Relaxed point defects in TbNi2B6 (Cmmm)

Each is one defect in a periodic cell, named by the atoms that it adds and removes. Nearby atoms may have rearranged, and its site needn't be the most stable one. Unless it was free, the lattice is the bulk crystal's, which may come from another functional.

One interstitial H atom (B12HNi4Tb2), relaxed in PBEsol with the lattice free:
19
Lattice="4.4618 0 3.2516 -4.4618 0 3.2516 -6.6927 -5.6088 0" pbc="T T T"
B -4.423 -4.76 1.637
B -0.809 -1.958 1.634
B -3.58 -1.948 1.641
B -2.196 -0.895 1.637
B -5.791 -3.694 1.663
B -3.052 -3.685 1.654
Ni -4.416 -3.303 3.271
Ni 0.035 -3.305 3.275
Ni -6.659 -2.333 3.271
Ni -2.187 -2.331 3.275
Tb -4.291 -0.008 3.271
Tb -0.091 -0.02 3.271
H 2.271 -0.014 3.807
B -4.417 -4.742 4.888
B -5.805 -3.678 4.886
B -3.034 -3.688 4.893
B -3.561 -1.952 4.906
B -0.823 -1.942 4.914
B -2.191 -0.877 4.888
